Relaxed structures from a DFT study of these cases:
- an N dangling bond (backed by two Si) with added H near the interface of SiO2 on Si3N4
- an N dangling bond (backed by two Si) near the interface of SiO2 on Si3N4

They can include metastable forms and reference structures, such as a clean host or a free molecule. Learned potentials proposed many of the starting structures, and made any amorphous part.

A periodic cell (H11N81O75Si97), relaxed in r2SCAN:
264
Lattice="11.3 0 0 0 11.3 0 0.0291 0.0511 25.4063" pbc="T T T"
O 6.348 10.146 0.135
Si 6.887 8.614 0.241
Si 3.232 9.73 0.3
O 10.497 10.585 0.297
O 9.014 5.881 0.384
N 1.824 6.464 0.354
N 10.737 7.845 0.422
Si 9.646 2.247 0.704
O 5 5.923 0.806
N 4.208 8.369 0.815
N 1.69 9.266 0.863
O 11.087 2.95 0.971
Si 1.151 2.006 1.104
Si 6.124 4.796 1.098
N 3.809 11.148 1.067
N 8.309 3.083 1.303
Si 3.486 3.803 1.343
Si 5.536 10.915 1.267
Si 10.03 6.605 1.418
N 6.275 1.051 1.624
O 2.57 2.509 1.697
N 9.27 0.849 1.848
N 5.101 3.507 1.751
N 6.648 7.956 1.831
Si 10.631 11.089 1.867
N 11.232 5.506 2.011
Si 1.557 6.127 1.975
Si 7.782 1.586 2.081
N 0.647 0.874 2.259
N 2.721 4.934 2.347
N 7.116 5.268 2.445
Si 5.053 8.423 2.377
Si 1.334 9.19 2.572
Si 5.532 2.154 2.754
Si 8.049 3.886 2.806
N 11 9.736 2.809
N 5.25 10.064 2.786
N 9.16 7.071 2.918
Si 3.792 11.02 2.869
Si 7.406 6.912 2.953
H 10.295 9.048 3.037
N 1.511 7.538 3.077
N 7.107 2.53 3.457
Si 11.011 4.612 3.458
H 3.595 6.965 3.49
N 2.442 10.172 3.469
N 4.323 1.26 3.645
H 9.76 1.435 3.702
N 9.507 3.865 3.724
N 4.429 7.493 3.694
N 0.879 3.397 3.773
Si 0.681 1.645 3.912
Si 2.385 4.218 3.866
N 10.397 1.286 4.478
Si 9.676 6.719 4.561
N 6.843 7.315 4.587
N 2.422 5.657 4.729
N 11.18 6.001 4.663
Si 1.369 6.932 4.734
N 1.966 1.102 4.928
N 3.432 3.509 5.018
Si 3.518 1.842 5.117
Si 1.942 10.642 5.081
H 7.637 2.192 5.203
N 8.483 5.503 5.232
Si 5.256 7.187 5.164
Si 9.12 3.969 5.429
N 0.47 10.131 5.571
N 9.236 7.831 5.816
Si 9.652 0.967 5.948
Si 7.803 6.835 5.949
N 8.306 2.393 5.985
Si 3.305 4.987 5.969
N 4.875 5.65 6.034
N 1.935 7.681 6.211
N 3.201 10.133 6.186
H 10.978 4.83 6.338
N 8.766 10.836 6.315
H 5.657 10.665 6.496
N 10.284 4.138 6.612
N 5.107 8.247 6.567
N 4.227 1.523 6.673
Si 3.4 8.525 6.798
Si 9.281 9.19 6.821
Si 4.35 11.12 6.961
Si 0.291 10.703 7.101
N 10.738 0.961 7.196
N 2.265 5.182 7.372
Si 5.818 5.273 7.436
N 7.03 6.545 7.426
Si 7.477 2.445 7.618
N 6.128 3.533 7.579
Si 1.847 6.823 7.742
N 7.701 9.157 7.754
Si 7.904 10.875 7.837
Si 6.347 8.126 7.868
N 10.682 9.416 7.887
N 1.571 0.214 8.04
N 6.764 0.886 7.992
Si 4.693 2.546 8.067
Si 10.284 3.789 8.261
N 3.2 7.689 8.341
Si 0.51 1.484 8.392
N 0.598 3.154 8.352
N 8.934 2.723 8.533
Si 1.964 4.084 8.631
N 4.192 10.872 8.697
N 3.286 3.117 8.85
N 4.939 5.52 8.864
N 0.563 7.036 8.894
Si 0.181 8.709 9.216
N 8.842 11.189 9.233
Si 5.612 0.389 9.289
Si 2.534 11.001 9.343
Si 4.319 7.002 9.449
N 10.222 4.916 9.535
N 5.638 8.139 9.481
Si 9.382 1.478 9.645
H 5.307 4.965 9.631
N 5.093 1.902 9.727
N 1.654 9.592 9.811
H 9.315 5.076 9.95
N 11.056 1.248 9.957
N 1.703 4.895 10.14
Si 0.244 5.819 10.154
N 6.441 10.661 10.323
Si 3.543 2.324 10.399
N 2.373 1.027 10.606
Si 8.021 11.206 10.721
N 10.865 8.739 10.835
Si 5.86 9.139 10.858
N 8.406 1.612 11.026
N 3.873 6.495 11.042
H 8.767 7.093 11.002
Si 0.637 0.872 11.355
Si 2.905 5.045 11.351
Si 1.152 9.234 11.409
N 3.636 3.492 11.707
Si 9.947 7.594 11.724
N 11.14 6.304 11.794
O 7.041 8.758 11.943
N 4.461 9.184 11.919
Si 3.746 7.652 12.311
N 0.946 10.69 12.252
N 8.692 10.78 12.265
N 2.013 8.032 12.356
Si 9.068 1.193 12.529
N 10.774 1.613 12.595
O 2.192 5.437 12.771
O 5.597 4.748 12.921
Si 1.117 6.646 12.904
Si 7.428 9.949 13.026
N 6.08 11.075 13.051
Si 4.514 3.549 13.246
N 9.593 8.189 13.295
Si 4.6 10.256 13.321
H 10.168 9.001 13.505
O 3.256 11.149 13.512
O 5.393 2.252 13.592
O 8.029 1.651 13.719
N 4.638 7.061 13.751
Si 1.695 10.754 13.779
Si 5.996 5.972 13.905
O 7.447 6.76 13.887
Si 6.49 1.157 13.981
Si 0.116 1.897 14.131
O 1.2 3.085 14.183
O 0.804 6.905 14.489
Si 8.411 7.947 14.513
O 0.907 0.566 14.614
O 3.597 3.762 14.614
O 1.527 9.431 14.662
N 7.558 9.444 14.67
N 4.829 9.554 14.907
O 10.265 2.194 15.205
Si 4.499 7.921 15.246
O 6.183 5.168 15.315
Si 2.249 3.293 15.416
Si 1.513 8.026 15.444
O 6.365 0.536 15.494
Si 6.268 10.191 15.648
O 3.028 7.619 15.827
O 9.139 7.756 15.941
O 2.434 1.868 16.232
O 5.615 7.402 16.334
O 1.525 4.354 16.462
Si 6.325 5.973 16.708
Si 10.247 1.985 16.802
O 10.504 5.777 16.828
O 0.799 8.245 16.869
O 8.756 1.531 17.159
Si 9.309 6.788 17.222
O 0.094 0.953 17.256
O 7.824 6.111 17.318
O 6.149 9.951 17.258
Si 1.702 0.89 17.361
Si 0.211 4.654 17.413
O 1.981 10.566 17.474
O 10.582 3.352 17.564
O 5.48 5.125 17.752
Si 1.22 9.248 18.09
O 4.691 2.782 18.379
Si 7.981 1.776 18.548
O 7.288 3.243 18.587
O 9.677 7.509 18.642
Si 5.835 10.761 18.635
O 6.839 0.693 18.719
O 2.266 1.571 18.724
Si 5.811 3.901 18.739
O 11.099 9.71 18.73
O 4.379 0.152 18.776
O 0.595 5.094 18.907
Si 3.829 1.637 19.137
O 2.09 8.381 19.182
Si 9.989 8.841 19.535
O 9.062 1.485 19.707
O 8.569 9.569 19.771
O 6.04 9.826 19.95
O 5.742 4.602 20.187
O 3.838 6.541 20.205
Si 0.739 4.961 20.51
Si 2.508 7.456 20.472
O 3.92 2.099 20.682
O 1.836 3.793 20.738
O 1.319 6.429 20.939
Si 7.383 9.826 20.863
O 10.623 8.728 21.038
Si 4.838 5.596 21.088
Si 8.982 0.975 21.242
O 10.655 4.534 21.303
Si 3.13 3.227 21.527
O 7.679 11.31 21.502
O 10.255 0.047 21.602
O 2.895 8.444 21.709
O 8.968 2.39 22.038
O 3.989 4.53 21.978
O 5.797 6.52 21.982
O 7.291 8.689 22.015
Si 10.854 9.939 22.127
O 1.131 10.247 22.364
Si 10.047 3.532 22.471
O 2.662 2.44 22.837
Si 6.819 7.384 22.881
O 11.288 2.659 23.009
Si 2.203 9.188 22.957
O 8.097 6.462 23.289
O 10.141 9.432 23.483
Si 1.405 2.912 23.707
O 9.334 4.301 23.714
O 1.453 4.595 23.773
O 1.293 8.124 23.786
O 3.691 6.523 24.008
O 3.24 9.812 24.051
N 6.119 7.776 24.396
Si 8.338 5.345 24.453
Si 2.555 5.482 24.591
H 9.557 1.797 24.746
O 1.487 1.861 24.942
O 6.923 4.753 25.038
Si 4.71 7.16 25.139
Si 9.975 9.245 25.075
O 3.373 4.215 25.199
O 8.46 8.848 25.343
Si 1.095 7.978 25.381
